Relaxed point defects in Pd5B (P21/c)

Each is one defect in a periodic cell, named by the atoms that it adds and removes. Nearby atoms may have rearranged, and its site needn't be the most stable one. Unless it was free, the lattice is the bulk crystal's, which may come from another functional.

One interstitial Ne atom (B12NePd60), relaxed in r2SCAN with the lattice free:
73
Lattice="-6.4665 -0.0198 -6.4648 -6.4346 -8.1813 -0.021 -12.793 -0.0146 6.4334" pbc="T T T"
Pd -6.2 -0.905 -5.458
Pd -14.481 -7.137 -4.874
Pd -8.137 -2.999 -4.801
B -10.053 -7.075 -4.264
Pd -9.953 -5.046 -4.243
Pd -9.991 -1.025 -4.208
Pd -11.97 -7.15 -3.557
Pd -11.861 -3.101 -3.537
Pd -13.81 -5.121 -3.006
Pd -7.481 -5.117 -2.911
Pd -13.784 -1.092 -2.932
Pd -7.344 -1.029 -2.906
Pd -15.753 -7.135 -2.28
Pd -9.321 -7.145 -2.266
Pd -9.314 -3.114 -2.27
Pd -15.784 -3.218 -2.234
B -15.714 -1.183 -2.196
B -9.288 -1.065 -2.208
Pd -17.825 -5.204 -2.071
Pd -11.125 -5.114 -1.683
Pd -11.292 -1.09 -1.671
Pd -4.844 -1.056 -1.595
B -19.691 -5.203 -1.096
B -13.036 -5.236 -1.111
Pd -13.119 -7.28 -1.005
Pd -19.554 -7.236 -1.006
Pd -6.77 -7.228 -0.992
B -6.791 -5.193 -1.003
Pd -19.563 -3.1 -0.996
Pd -13.143 -3.077 -1.028
Pd -6.734 -3.069 -0.992
Pd -21.64 -5.18 -0.412
Pd -14.877 -5.183 -0.388
Pd -8.719 -5.105 -0.332
Pd -8.593 -1.084 -0.298
Pd -15.012 -1.004 -0.302
Pd -2.221 -1.008 -0.241
Pd -23.469 -7.224 0.233
Pd -10.591 -7.177 0.231
Ne -17.09 -5.087 0.163
Pd -17.016 -7.514 0.254
Pd -10.543 -3.038 0.292
Pd -4.112 -3.049 0.316
Pd -17.009 -2.701 0.342
Pd -6.086 -0.987 0.947
Pd -12.427 -5.154 0.959
Pd -19.312 -5.109 1.024
Pd -6.071 -5.143 0.972
B -12.516 -3.055 0.972
B -18.948 -2.977 1.021
B -6.048 -3.025 1.007
Pd -12.562 -1.015 0.961
Pd -14.446 -7.18 1.538
Pd -20.875 -7.227 1.565
Pd -14.504 -3.094 1.593
Pd -8.019 -3.066 1.627
B -16.415 -7.132 2.175
B -10.009 -7.056 2.186
Pd -9.875 -5.019 2.165
Pd -9.917 -1.104 2.275
Pd -16.354 -1.022 2.299
Pd -16.34 -5.087 2.463
Pd -11.964 -7.246 2.808
Pd -18.363 -7.139 2.826
Pd -18.26 -3.112 2.928
Pd -11.86 -3.023 2.892
Pd -13.85 -5.138 3.418
Pd -13.723 -1.047 3.536
Pd -15.694 -7.206 4.179
Pd -15.682 -3.122 4.221
B -15.642 -1.089 4.275
Pd -17.628 -5.151 4.826
Pd -11.25 -0.989 4.795
